Relaxed point defects in SrBi6P4O20 (P-1)

Each is one defect in a periodic cell, named by the atoms that it adds and removes. Nearby atoms may have rearranged, and its site needn't be the most stable one. Unless it was free, the lattice is the bulk crystal's, which may come from another functional.

O in place of one Bi atom (Bi17O61P12Sr3, charge +1, atomic moments summing to 1.7 μB), loosely relaxed in r2SCAN:
93
Lattice="-3.5701 -3.878 -8.6553 -7.5216 -3.164 8.6174 -9.8454 7.0768 -0.0111" pbc="T T T"
O -12.148 1.425 -7.311
O -3.587 -2.943 -6.252
O -9.849 -0.532 -6.03
Bi -5.925 -2.767 -5.654
O -8.193 -2.375 -5.577
O -9.835 2.211 -5.548
O -12.741 0.42 -5.064
Bi -8.628 0.693 -4.415
Bi -15.603 0.732 -4.281
Bi -11.721 2.5 -4.251
O -14.641 2.81 -3.64
O -7.749 2.768 -3.594
O -9.495 -1.748 -3.182
O -10.544 0.95 -3.183
O -2.306 -1.576 -3.095
O -17.512 0.993 -3.145
Bi -11.611 -1.079 -2.916
O -7.613 -3.338 -2.791
O -10.5 3.649 -2.665
O -7.255 -0.825 -2.564
O -4.368 -0.137 -2.506
O -14.022 -0.914 -2.399
P -8.208 -1.978 -2.343
P -10.979 5.059 -2.23
O -9.945 -4.959 -2.095
P -11.391 -4.389 -2.133
O -12.827 2.041 -2.132
O -5.875 2.183 -2.082
P -14.222 2.726 -2.146
P -7.319 2.71 -2.098
O -11.473 -2.975 -1.515
O -7.408 4.116 -1.471
O -4.349 -3.004 -1.424
O -15.208 1.793 -1.407
O -8.231 1.748 -1.317
O -4.399 -0.079 -1.188
O -18.398 -0.297 -0.872
O -11.384 -0.347 -0.916
O -8.535 -2.056 -0.828
Bi -17.596 1.795 -0.756
Bi -10.531 1.752 -0.757
O -15.39 -2.176 -0.747
O -11.317 5.046 -0.732
Bi -3.418 2.102 -0.423
Sr -6.96 -0.058 -0.134
Sr -13.99 0.04 -0.028
Sr -9.855 7.03 0
Bi -10.407 -1.781 0.552
O -9.619 -5.067 0.686
O -5.418 1.927 0.716
O -12.459 2.014 0.718
Bi -17.361 -1.719 0.751
O -9.55 0.29 0.83
O -16.511 0.378 0.793
O -2.636 0.409 0.923
Bi -3.198 -1.825 0.98
O -12.7 -1.664 1.257
O -5.679 -1.726 1.36
O -16.493 3.008 1.424
O -13.636 -4.003 1.475
O -9.57 2.966 1.487
O -15.062 -1.952 2.016
O -10.956 5.045 2.046
P -6.632 -2.677 2.099
P -13.642 -2.558 2.07
O -8.067 -2.057 2.108
P -9.546 4.376 2.093
P -9.976 -5.082 2.178
P -5.82 1.939 2.207
P -12.793 1.995 2.209
O -6.965 0.927 2.356
O -13.949 1.001 2.434
O -10.436 -3.684 2.622
O -13.204 3.419 2.661
Bi -9.353 1.004 2.826
Bi -16.36 1.116 2.785
O -18.599 1.572 3.012
O -11.602 1.509 3.061
O -3.304 -0.976 3.175
O -10.42 -0.997 3.256
O -13.231 -2.651 3.542
O -6.241 -2.834 3.589
Bi -9.184 -2.556 4.104
Bi -5.305 -0.688 4.428
Bi -12.362 -0.604 4.376
O -8.203 -0.465 5.027
O -11.148 -2.221 5.618
O -12.754 2.276 5.598
Bi -15.005 2.797 5.81
O -10.969 0.517 5.857
O -17.346 2.915 6.197
P -11.508 1.852 6.408
O -8.744 -1.449 7.318

O in place of one Bi atom (Bi17O61P12Sr3, charge +3, atomic moments summing to 1.7 μB), loosely relaxed in r2SCAN:
93
Lattice="-3.5701 -3.878 -8.6553 -7.5216 -3.164 8.6174 -9.8454 7.0768 -0.0111" pbc="T T T"
O -12.171 1.415 -7.333
P -9.345 -1.947 -6.41
O -3.548 -2.958 -6.226
O -9.767 -0.537 -5.879
Bi -5.856 -2.817 -5.601
O -8.159 -2.47 -5.601
O -9.836 2.241 -5.594
O -12.72 0.398 -5.072
Bi -8.747 0.799 -4.494
Bi -15.584 0.7 -4.288
Bi -11.758 2.553 -4.215
O -14.586 2.76 -3.655
O -7.768 2.537 -3.612
O -9.741 -2.009 -3.329
O -10.467 0.874 -3.263
O -7.656 -0.604 -3.236
O -17.501 1.014 -3.122
O -2.462 -1.973 -2.973
O -7.568 -3.13 -2.914
Bi -11.737 -1.051 -2.887
O -10.382 3.558 -2.695
P -8.396 -1.871 -2.617
O -14.14 -0.859 -2.384
O -4.306 -0.112 -2.432
O -12.782 1.994 -2.154
P -14.15 2.744 -2.161
P -10.982 4.906 -2.197
O -9.928 -4.874 -2.089
P -11.394 -4.361 -2.124
P -7.334 2.618 -2.079
O -5.884 2.143 -2.05
O -4.167 -2.914 -1.563
O -7.484 4.075 -1.618
O -11.541 -2.94 -1.516
O -15.154 1.951 -1.323
O -8.227 1.706 -1.244
O -8.541 -1.646 -1.11
O -4.39 -0.065 -1.11
O -18.427 -0.323 -0.911
O -11.433 -0.293 -0.896
Bi -17.586 1.795 -0.78
O -15.469 -2.102 -0.696
O -11.206 4.86 -0.68
Bi -10.517 1.832 -0.613
Bi -3.343 2.078 -0.361
Sr -6.955 -0.018 -0.023
Sr -13.975 0.094 -0.039
Sr -9.884 7.004 -0.011
Bi -10.451 -1.722 0.505
Bi -17.444 -1.699 0.594
O -9.552 -5.179 0.684
O -16.534 0.374 0.759
O -12.439 2.028 0.761
O -5.41 2.037 0.76
O -9.597 0.32 0.881
O -2.582 0.38 0.946
Bi -13.023 5.229 1.003
O -12.737 -1.668 1.301
O -5.639 -1.718 1.371
O -16.507 3.033 1.4
O -9.579 2.954 1.476
O -13.55 -4.045 1.579
P -6.618 -2.655 2.089
O -8.037 -1.998 2.062
P -9.545 4.364 2.097
O -10.96 5.026 2.088
P -9.944 -5.096 2.163
P -13.49 -2.637 2.22
P -12.799 1.993 2.25
O -14.967 -2.079 2.355
O -13.95 0.99 2.443
O -6.967 0.977 2.359
O -10.38 -3.671 2.524
Bi -16.364 1.183 2.733
O -13.236 3.409 2.698
Bi -9.368 1.026 2.88
O -11.607 1.527 3.113
O -18.588 1.591 3.059
O -3.289 -1.001 3.194
O -10.401 -0.976 3.266
O -6.27 -2.834 3.586
O -12.92 -2.721 3.621
Bi -9.129 -2.532 4.045
Bi -5.285 -0.671 4.408
Bi -12.31 -0.607 4.443
O -8.234 -0.49 5.041
O -12.838 2.226 5.615
O -11.062 -2.208 5.728
Bi -15.04 2.833 5.738
O -10.987 0.548 5.948
O -17.516 2.893 6.117
P -11.587 1.875 6.453
O -8.705 -1.429 7.365

O in place of one Bi atom (Bi17O61P12Sr3, charge -1), loosely relaxed in r2SCAN:
93
Lattice="-3.5701 -3.878 -8.6553 -7.5216 -3.164 8.6174 -9.8454 7.0768 -0.0111" pbc="T T T"
O -12.144 1.423 -7.313
O -3.564 -2.972 -6.264
O -9.898 -0.527 -5.962
Bi -5.93 -2.783 -5.691
O -8.2 -2.338 -5.576
O -9.832 2.231 -5.52
O -12.702 0.434 -5.04
Bi -8.649 0.709 -4.416
Bi -15.607 0.795 -4.401
Bi -11.735 2.509 -4.207
O -7.715 2.786 -3.589
O -14.599 2.866 -3.571
O -9.504 -1.776 -3.16
O -2.204 -1.561 -3.219
O -10.549 0.949 -3.148
O -17.535 0.997 -3.142
Bi -11.612 -1.085 -2.878
O -7.627 -3.346 -2.723
O -10.434 3.67 -2.687
O -7.275 -0.827 -2.577
O -4.407 -0.218 -2.461
O -13.996 -0.935 -2.403
P -8.219 -1.976 -2.314
P -10.936 5.089 -2.314
O -9.961 -4.969 -2.089
P -11.393 -4.381 -2.123
O -12.821 2.033 -2.069
P -14.225 2.736 -2.068
P -7.33 2.718 -2.085
O -5.908 2.135 -2.025
O -11.47 -2.98 -1.474
O -7.382 4.126 -1.465
O -15.218 1.742 -1.408
O -8.275 1.775 -1.324
O -14.191 4.051 -1.32
O -4.275 -0.135 -1.008
O -18.353 -0.31 -0.886
O -11.389 -0.35 -0.887
O -8.54 -2 -0.8
Bi -17.53 1.795 -0.808
O -11.335 5.072 -0.808
O -15.417 -2.105 -0.745
Bi -10.583 1.749 -0.748
Bi -3.437 1.993 -0.475
Sr -6.867 0.025 -0.225
Sr -13.969 0.057 -0.039
Sr -9.841 7.025 -0.002
Bi -3.379 -1.839 0.442
Bi -10.367 -1.779 0.617
O -9.637 -5.043 0.666
Bi -17.348 -1.718 0.72
O -5.444 2.024 0.738
O -12.467 2.058 0.74
O -16.493 0.362 0.801
O -9.57 0.298 0.851
O -2.622 0.401 0.901
O -5.745 -1.713 1.238
O -12.714 -1.673 1.265
O -16.498 3.008 1.412
O -13.637 -4.014 1.451
O -9.534 2.961 1.521
P -6.663 -2.652 2.041
O -15.081 -1.989 2.019
P -13.654 -2.585 2.057
O -8.103 -2.075 2.07
P -9.533 4.379 2.118
O -10.943 5.023 2.067
P -9.967 -5.097 2.16
P -12.806 2.006 2.239
P -5.841 1.969 2.223
O -6.963 0.929 2.353
O -13.949 0.982 2.41
O -10.428 -3.712 2.65
O -13.246 3.391 2.734
Bi -9.374 0.996 2.843
Bi -16.348 1.122 2.775
O -18.578 1.534 2.956
O -11.603 1.496 3.06
O -3.347 -0.895 3.249
O -10.432 -1.029 3.267
O -6.213 -2.758 3.521
O -13.251 -2.684 3.535
Bi -9.225 -2.628 4.204
Bi -12.352 -0.71 4.442
Bi -5.295 -0.68 4.409
O -8.221 -0.415 5.049
O -11.146 -2.269 5.631
O -12.74 2.277 5.585
Bi -14.958 2.814 5.781
O -10.984 0.51 5.9
O -17.282 2.933 6.222
P -11.51 1.863 6.412
O -8.748 -1.465 7.307

O in place of one Bi atom (Bi17O61P12Sr3, charge -3), loosely relaxed in r2SCAN:
93
Lattice="-3.5701 -3.878 -8.6553 -7.5216 -3.164 8.6174 -9.8454 7.0768 -0.0111" pbc="T T T"
Sr -13.377 3.18 -8.606
O -12.169 1.393 -7.246
O -3.595 -2.883 -6.259
O -9.87 -0.481 -6.198
Bi -5.941 -2.721 -5.837
O -8.198 -2.285 -5.663
O -9.702 2.264 -5.705
O -12.9 0.014 -5.135
Bi -8.686 0.772 -4.561
Bi -15.538 0.8 -4.402
O -10.859 0.704 -3.632
O -14.592 2.823 -3.58
O -7.707 2.777 -3.556
O -9.414 -1.705 -3.192
O -17.518 1.04 -3.177
O -2.327 -1.487 -3.037
Bi -11.719 -1.197 -2.961
Bi -4.52 -1.161 -2.851
O -7.57 -3.331 -2.796
O -9.807 0.996 -2.628
O -14.022 -0.866 -2.473
O -7.087 -0.888 -2.525
O -10.534 3.703 -2.507
P -8.163 -1.974 -2.351
P -10.985 5.102 -2.177
O -9.973 -5.01 -2.149
P -11.407 -4.429 -2.134
O -5.844 2.089 -2.09
P -14.214 2.668 -2.09
P -7.255 2.748 -2.072
O -12.906 1.924 -1.893
O -4.347 -2.986 -1.454
O -11.453 -3.068 -1.428
O -15.298 1.804 -1.389
O -8.159 1.947 -1.149
O -11.497 -0.382 -0.985
O -4.407 -0.367 -0.881
O -18.427 -0.232 -0.893
Bi -10.685 1.962 -0.884
O -15.445 -1.951 -0.785
O -8.502 -2.026 -0.849
Bi -3.603 1.72 -0.804
Bi -17.557 1.842 -0.75
O -11.388 5.202 -0.686
Sr -7.061 -0.003 -0.076
Sr -13.963 0.128 -0.058
Bi -10.451 -1.705 0.501
O -5.446 1.893 0.631
O -9.667 -4.948 0.7
O -9.584 0.324 0.73
Bi -17.363 -1.658 0.76
Bi -3.366 -1.746 0.766
O -16.559 0.486 0.794
O -12.645 2.198 0.777
O -2.578 0.362 0.855
O -12.689 -1.638 1.273
O -9.66 3 1.257
O -13.563 -4.024 1.359
O -5.724 -1.63 1.372
O -16.48 3.088 1.398
O -15.04 -2.026 1.911
P -13.627 -2.619 1.99
O -8.102 -2.001 2.027
P -6.68 -2.611 2.076
P -5.834 1.981 2.111
P -9.593 4.315 2.082
O -10.98 5.045 2.079
P -10.007 -4.993 2.2
O -6.98 0.984 2.337
P -12.924 2.061 2.267
O -14.023 0.998 2.456
O -10.546 -3.631 2.69
Bi -9.447 1.157 2.671
O -13.362 3.418 2.845
Bi -16.478 1.131 2.857
O -11.665 1.561 3.021
O -18.606 1.76 3.01
O -10.413 -0.905 3.144
O -3.34 -0.899 3.159
O -13.265 -2.728 3.493
O -6.306 -2.735 3.577
Bi -9.227 -2.427 4.138
Bi -12.293 -0.679 4.353
Bi -5.268 -0.676 4.39
O -8.255 -0.378 5.042
O -11.138 -2.212 5.451
O -12.759 2.385 5.53
Bi -14.982 2.889 5.769
O -11.057 0.574 5.897
O -17.362 2.956 6.233
P -11.555 1.95 6.381
O -14.719 1.03 7.076
O -8.764 -1.553 7.227

O in place of one Bi atom (Bi17O61P12Sr3, charge -5), loosely relaxed in r2SCAN:
93
Lattice="-3.5701 -3.878 -8.6553 -7.5216 -3.164 8.6174 -9.8454 7.0768 -0.0111" pbc="T T T"
O -12.109 1.384 -7.303
O -3.401 -3.01 -6.175
O -9.99 -0.485 -5.872
O -8.31 -2.341 -5.618
O -9.811 2.287 -5.518
Bi -5.55 -2.477 -5.177
O -12.633 0.402 -5.022
Bi -15.666 0.778 -4.522
Bi -8.605 0.725 -4.431
Bi -11.687 2.474 -4.209
O -4.797 -1.221 -3.928
O -14.574 2.754 -3.595
O -7.782 2.801 -3.533
O -17.555 1.056 -3.157
O -9.608 -1.935 -3.132
O -10.494 0.934 -3.141
O -2.169 -1.524 -3.01
O -7.532 -3.226 -2.909
Bi -11.637 -1.104 -2.838
O -10.388 3.651 -2.752
O -7.563 -0.672 -2.558
O -14.017 -0.76 -2.447
P -8.282 -1.991 -2.341
P -15.08 -1.863 -2.305
P -11.365 -4.378 -2.183
P -10.862 5.025 -2.204
O -9.885 -4.821 -2.127
O -12.803 2.003 -2.069
P -14.223 2.697 -2.073
P -7.328 2.746 -2.053
O -5.934 2.102 -2.035
O -11.58 -3.01 -1.495
O -15.218 1.69 -1.426
O -14.221 3.994 -1.344
O -8.268 1.881 -1.212
O -18.319 -0.275 -0.931
O -11.406 -0.33 -0.874
Bi -17.55 1.822 -0.896
O -8.486 -2.172 -0.828
O -15.473 -1.891 -0.825
Bi -10.607 1.754 -0.72
O -11.193 4.844 -0.721
O -4.598 -0.216 -0.567
Bi -3.49 1.592 -0.605
Sr -6.932 -0.009 -0.18
Sr -13.964 0.051 -0.041
Sr -9.866 6.988 0.088
Bi -3.473 -1.633 0.554
O -2.34 0.23 0.596
O -9.543 -5.122 0.694
Bi -17.274 -1.738 0.658
O -12.464 1.986 0.747
O -5.565 2.259 0.736
Bi -10.342 -1.794 0.839
O -9.568 0.307 0.847
O -16.498 0.395 0.786
O -12.711 -1.674 1.227
O -5.805 -1.675 1.416
O -16.526 3.029 1.411
O -9.486 2.927 1.546
O -13.569 -3.995 1.654
O -15.146 -1.99 1.803
P -13.705 -2.533 2.03
O -8.174 -2.067 2.024
P -6.755 -2.656 2.101
P -9.482 4.343 2.142
O -10.886 4.973 2.109
P -9.872 -5.088 2.185
P -12.807 1.938 2.244
P -5.915 2.048 2.206
O -7.048 0.987 2.273
O -13.904 0.863 2.397
O -10.398 -3.701 2.574
Bi -16.321 1.151 2.759
O -13.351 3.269 2.753
Bi -9.342 0.961 2.867
O -3.481 -1.074 3.1
O -10.451 -1.047 3.081
O -11.568 1.538 3.054
O -18.493 1.661 3.05
O -13.516 -2.315 3.539
O -6.373 -2.822 3.591
Bi -5.251 -0.582 4.227
Bi -9.404 -2.66 4.439
Bi -12.269 -0.702 4.552
O -8.193 -0.413 4.981
O -12.739 2.377 5.499
O -11.006 -2.003 5.646
Bi -14.966 2.894 5.721
O -10.92 0.7 5.884
O -17.209 2.875 6.326
O -14.808 1.015 7.128
O -8.632 -1.573 7.172

O in place of one Bi atom (Bi17O61P12Sr3, charge -2, atomic moments summing to 0.9 μB), loosely relaxed in r2SCAN:
93
Lattice="-3.5701 -3.878 -8.6553 -7.5216 -3.164 8.6174 -9.8454 7.0768 -0.0111" pbc="T T T"
Sr -13.383 3.192 -8.589
O -12.181 1.384 -7.221
O -3.598 -2.878 -6.252
O -9.809 -0.445 -6.148
Bi -5.936 -2.744 -5.815
O -9.655 2.242 -5.698
O -8.193 -2.288 -5.631
O -13.002 -0.07 -5.174
Bi -8.509 0.801 -4.637
Bi -15.541 0.793 -4.401
O -11.121 0.733 -3.796
O -14.595 2.816 -3.571
O -7.666 2.796 -3.649
O -17.528 1.033 -3.185
O -9.39 -1.476 -3.125
O -10.178 1.304 -3.053
O -2.308 -1.477 -3.039
O -7.653 -3.292 -2.822
Bi -11.737 -1.289 -2.849
Bi -4.511 -1.159 -2.844
O -7.008 -0.895 -2.497
O -13.981 -0.933 -2.396
O -10.516 3.718 -2.445
P -8.15 -1.915 -2.335
P -15.124 -1.969 -2.228
P -10.976 5.123 -2.163
O -9.982 -5.008 -2.141
P -11.412 -4.441 -2.138
O -5.887 2.056 -2.094
P -14.205 2.662 -2.084
P -7.297 2.701 -2.138
O -12.895 1.917 -1.879
O -11.467 -3.066 -1.427
O -4.332 -2.992 -1.45
O -15.286 1.801 -1.379
O -8.267 1.81 -1.363
O -11.408 -0.368 -0.972
O -4.407 -0.368 -0.873
O -18.441 -0.252 -0.885
O -8.465 -1.998 -0.828
Bi -3.594 1.713 -0.778
Bi -10.724 1.938 -0.834
O -15.44 -2.016 -0.742
Bi -17.559 1.833 -0.748
O -11.397 5.243 -0.68
Sr -7.02 0.038 -0.076
Sr -13.978 0.116 -0.024
Bi -10.342 -1.695 0.614
O -9.658 -4.954 0.712
O -5.445 1.926 0.663
Bi -17.396 -1.659 0.772
Bi -3.368 -1.732 0.766
O -9.542 0.343 0.766
O -16.564 0.476 0.774
O -12.577 2.168 0.777
O -2.589 0.37 0.871
O -9.681 2.999 1.204
O -12.642 -1.65 1.275
O -13.535 -4.038 1.353
O -5.737 -1.624 1.381
O -16.491 3.087 1.369
O -14.981 -2.027 1.941
P -13.561 -2.642 1.988
O -8.118 -2.009 2.027
P -6.692 -2.619 2.063
P -5.821 2.002 2.147
P -9.634 4.303 2.057
O -11.005 5.05 2.051
P -9.994 -5.005 2.213
P -12.899 2.051 2.267
O -14.012 1.002 2.422
O -6.991 1.033 2.362
O -10.516 -3.634 2.702
Bi -9.432 1.187 2.704
Bi -16.47 1.135 2.825
O -13.336 3.413 2.823
O -11.659 1.543 3.042
O -18.595 1.729 3.019
O -10.384 -0.909 3.139
O -3.342 -0.909 3.179
O -13.234 -2.761 3.499
O -6.323 -2.767 3.563
Bi -9.217 -2.448 4.165
Bi -12.264 -0.68 4.355
Bi -5.272 -0.701 4.373
O -8.264 -0.352 5.047
O -11.124 -2.208 5.451
O -12.74 2.392 5.583
Bi -14.99 2.871 5.784
O -11.055 0.546 5.909
O -17.351 2.975 6.245
O -14.809 0.955 7.073
O -8.774 -1.546 7.234

O in place of one Bi atom (Bi17O61P12Sr3, charge -4, atomic moments summing to 0.8 μB), loosely relaxed in r2SCAN:
93
Lattice="-3.5701 -3.878 -8.6553 -7.5216 -3.164 8.6174 -9.8454 7.0768 -0.0111" pbc="T T T"
O -12.111 1.418 -7.281
P -9.43 -1.851 -6.44
O -3.47 -2.975 -6.205
O -9.939 -0.503 -5.877
Bi -5.762 -2.692 -5.578
O -8.22 -2.319 -5.612
O -9.794 2.256 -5.503
O -12.627 0.382 -5.021
Bi -15.648 0.788 -4.475
Bi -8.599 0.703 -4.4
Bi -11.697 2.469 -4.213
O -5.147 -1.383 -4.016
O -14.586 2.834 -3.62
O -7.757 2.803 -3.539
O -9.592 -1.923 -3.131
O -2.21 -1.509 -3.098
O -10.494 0.938 -3.135
O -17.576 1.045 -3.141
O -7.562 -3.266 -2.82
Bi -11.636 -1.105 -2.823
O -10.424 3.675 -2.746
O -7.547 -0.69 -2.5
O -13.997 -0.799 -2.411
P -8.285 -1.997 -2.302
P -15.079 -1.883 -2.262
P -10.911 5.067 -2.26
P -11.382 -4.364 -2.166
O -9.913 -4.852 -2.108
O -12.824 2.03 -2.1
P -14.235 2.732 -2.104
P -7.308 2.739 -2.057
O -5.909 2.103 -2.041
O -11.568 -3.003 -1.464
O -15.228 1.713 -1.469
O -14.228 4.024 -1.35
O -8.25 1.863 -1.227
O -18.336 -0.285 -0.896
O -11.39 -0.325 -0.859
Bi -17.556 1.822 -0.884
O -8.532 -2.167 -0.791
O -15.456 -1.908 -0.776
O -11.271 4.951 -0.773
O -4.566 -0.267 -0.683
Bi -3.522 1.58 -0.694
Bi -10.577 1.755 -0.716
Sr -6.899 -0.006 -0.171
Sr -13.947 0.078 -0.036
Sr -9.873 7.004 0.058
Bi -3.477 -1.658 0.47
O -9.585 -5.071 0.698
Bi -17.277 -1.711 0.703
O -2.389 0.291 0.681
O -5.524 2.195 0.738
Bi -10.314 -1.783 0.828
O -9.53 0.33 0.83
O -16.471 0.391 0.806
O -12.453 2.028 0.76
O -12.71 -1.692 1.243
O -5.77 -1.703 1.358
O -16.526 3.022 1.433
O -9.491 2.959 1.522
O -13.533 -4.042 1.613
O -15.097 -2.045 1.931
O -8.138 -2.042 2.019
P -13.648 -2.582 2.065
P -6.724 -2.647 2.089
P -9.486 4.363 2.149
O -10.887 5.004 2.13
P -9.906 -5.073 2.191
O -6.975 0.959 2.332
P -12.792 1.977 2.258
O -13.904 0.914 2.408
O -10.398 -3.688 2.634
Bi -9.335 0.998 2.849
Bi -16.33 1.142 2.782
O -13.319 3.317 2.77
O -18.528 1.598 3.022
O -10.407 -1 3.089
O -11.553 1.56 3.066
O -3.45 -1.005 3.2
O -6.324 -2.778 3.579
O -13.348 -2.48 3.57
Bi -5.28 -0.604 4.312
Bi -9.34 -2.597 4.397
Bi -12.25 -0.689 4.513
O -8.196 -0.37 4.997
O -12.734 2.387 5.547
O -11.024 -2.044 5.565
Bi -14.957 2.869 5.757
O -10.952 0.664 5.919
O -17.25 2.908 6.277
O -14.806 0.999 7.146
O -8.673 -1.555 7.169

O in place of one P atom (Bi18O61P11Sr3, charge +1), loosely relaxed in r2SCAN:
93
Lattice="-3.5701 -3.878 -8.6553 -7.5216 -3.164 8.6174 -9.8454 7.0768 -0.0111" pbc="T T T"
O -12.195 1.459 -7.452
O -3.53 -2.909 -6.272
O -9.84 -0.477 -6.051
Bi -5.975 -2.742 -5.816
O -8.202 -2.344 -5.598
O -9.923 2.256 -5.533
O -12.642 0.501 -5.156
O -5.797 0.348 -4.994
Bi -8.669 0.813 -4.537
Bi -11.963 2.693 -4.426
Bi -15.566 0.832 -4.303
O -14.394 2.936 -3.742
O -7.701 2.799 -3.574
O -17.541 1.014 -3.174
O -9.363 -1.573 -3.101
O -2.409 -1.592 -3.076
Bi -4.623 -1.079 -2.874
O -10.531 0.93 -2.896
O -7.638 -3.362 -2.771
Bi -11.604 -1.122 -2.74
O -10.613 3.65 -2.733
O -11.973 1.329 -2.642
O -13.972 -0.951 -2.381
O -7.018 -0.938 -2.43
P -8.138 -1.982 -2.272
P -11.028 5.045 -2.246
O -9.972 -5 -2.097
P -11.403 -4.385 -2.127
O -5.846 2.073 -2.092
P -7.267 2.691 -2.089
O -14.289 2.786 -2.005
O -15.145 1.745 -1.653
O -7.269 4.112 -1.478
O -4.825 -3.122 -1.423
O -11.436 -3.009 -1.436
O -8.186 1.767 -1.279
O -4.434 -0.41 -0.868
O -18.441 -0.269 -0.911
O -8.478 -2.067 -0.772
O -15.466 -2.044 -0.754
Bi -3.658 1.698 -0.768
Bi -17.671 1.846 -0.83
O -11.373 5.029 -0.751
O -11.394 -0.379 -0.741
Bi -10.472 1.768 -0.604
Sr -6.973 -0.064 0.016
Sr -13.961 0.02 0.013
Sr -0.054 0 -0.042
Bi -17.408 -1.686 0.623
O -9.655 -4.917 0.661
Bi -10.356 -1.749 0.726
O -16.52 0.41 0.748
O -5.483 1.944 0.706
O -12.504 2.104 0.695
Bi -3.319 -1.747 0.872
O -9.482 0.343 0.885
O -2.574 0.358 0.868
O -13.693 -4.019 1.44
O -12.698 -1.682 1.424
O -16.466 3.041 1.419
O -5.677 -1.684 1.465
O -9.581 3.004 1.455
P -9.549 4.432 2.033
P -6.65 -2.666 2.137
P -13.661 -2.644 2.123
O -15.068 -1.958 2.109
O -8.068 -2.043 2.1
O -10.956 5.087 2.055
P -9.973 -4.981 2.161
P -5.837 1.985 2.196
P -12.817 2.053 2.204
O -6.985 0.987 2.421
O -13.983 1.057 2.38
O -10.49 -3.639 2.695
Bi -16.36 1.157 2.743
O -13.206 3.444 2.735
Bi -9.355 1.113 2.874
O -11.615 1.513 3.005
O -18.58 1.677 2.966
O -10.344 -0.924 3.173
O -3.351 -0.929 3.188
O -6.277 -2.844 3.631
Bi -9.194 -2.452 4.232
Bi -12.282 -0.67 4.363
Bi -5.304 -0.684 4.36
O -8.196 -0.355 5.029
O -11.151 -2.226 5.446
O -12.736 2.407 5.57
Bi -14.993 2.825 5.753
O -11.072 0.533 5.888
O -17.411 2.902 6.171
P -11.544 1.904 6.411
O -8.801 -1.482 7.205

O in place of one P atom (Bi18O61P11Sr3, charge +3), loosely relaxed in r2SCAN:
93
Lattice="-3.5701 -3.878 -8.6553 -7.5216 -3.164 8.6174 -9.8454 7.0768 -0.0111" pbc="T T T"
O -12.246 1.457 -7.589
O -3.746 -2.781 -6.616
O -9.871 -0.497 -5.977
Bi -5.922 -2.721 -5.837
O -8.207 -2.362 -5.594
O -12.627 0.616 -5.252
O -10.067 2.185 -5.339
O -5.875 0.29 -4.929
Bi -8.671 0.708 -4.457
Bi -15.582 0.791 -4.419
Bi -11.937 2.605 -4.447
O -13.902 3.065 -4.145
O -7.759 2.774 -3.537
O -17.481 1.028 -3.188
O -9.34 -1.662 -3.086
O -2.423 -1.396 -3.104
Bi -4.652 -0.97 -2.902
O -10.82 3.654 -2.877
O -10.396 0.842 -2.778
O -11.82 1.248 -2.779
O -7.538 -3.358 -2.723
Bi -11.577 -1.212 -2.66
O -7.043 -0.891 -2.415
O -13.936 -0.949 -2.336
P -11.094 5.074 -2.326
P -8.104 -1.997 -2.234
O -9.959 -5.028 -2.055
P -11.379 -4.385 -2.13
O -5.857 2.086 -2.084
P -7.275 2.707 -2.069
O -14.133 2.825 -1.708
O -15.011 1.85 -1.572
O -11.43 -3.05 -1.352
O -4.696 -3.09 -1.283
O -8.186 1.837 -1.194
O -18.417 -0.278 -0.967
O -4.462 -0.359 -0.869
O -15.506 -2.069 -0.797
Bi -17.698 1.837 -0.803
O -11.404 5.019 -0.827
O -8.46 -2.074 -0.74
O -11.423 -0.403 -0.68
Bi -3.705 1.753 -0.706
Bi -10.455 1.745 -0.522
Sr -6.984 -0.045 0.036
Sr -13.961 -0.096 0.108
Bi -17.458 -1.773 0.47
O -9.518 -4.836 0.693
O -5.508 1.992 0.728
O -12.578 2.092 0.71
Bi -10.333 -1.753 0.798
Bi -3.348 -1.687 0.813
O -16.553 0.35 0.78
O -2.618 0.38 0.847
O -9.478 0.348 0.917
O -5.683 -1.727 1.437
O -13.733 -4.005 1.455
O -16.516 3.008 1.529
O -9.571 2.992 1.469
O -12.688 -1.691 1.556
P -9.573 4.456 1.935
O -11 5.047 1.968
P -10.059 -5.024 2.109
O -8.067 -2.024 2.139
P -13.706 -2.652 2.184
P -6.657 -2.656 2.178
O -15.097 -1.939 2.15
P -12.852 2.049 2.219
P -5.852 1.984 2.229
O -6.991 0.963 2.428
O -14.057 1.1 2.441
Bi -16.385 1.115 2.739
O -10.415 -3.691 2.762
O -13.208 3.455 2.765
Bi -9.327 1.108 2.92
O -18.843 1.29 2.968
O -11.646 1.487 2.99
O -10.34 -0.904 3.194
O -3.331 -0.917 3.156
O -6.254 -2.773 3.669
Bi -9.193 -2.406 4.298
Bi -12.313 -0.638 4.336
Bi -5.258 -0.627 4.372
O -8.095 -0.247 5.028
O -11.205 -2.208 5.412
O -12.685 2.471 5.52
Bi -14.95 2.865 5.662
O -11.071 0.556 5.828
O -17.383 2.801 6.077
P -11.526 1.921 6.378
O -8.831 -1.505 7.075
O -14.753 0.996 7.107
Sr -7.58 -3.173 8.425
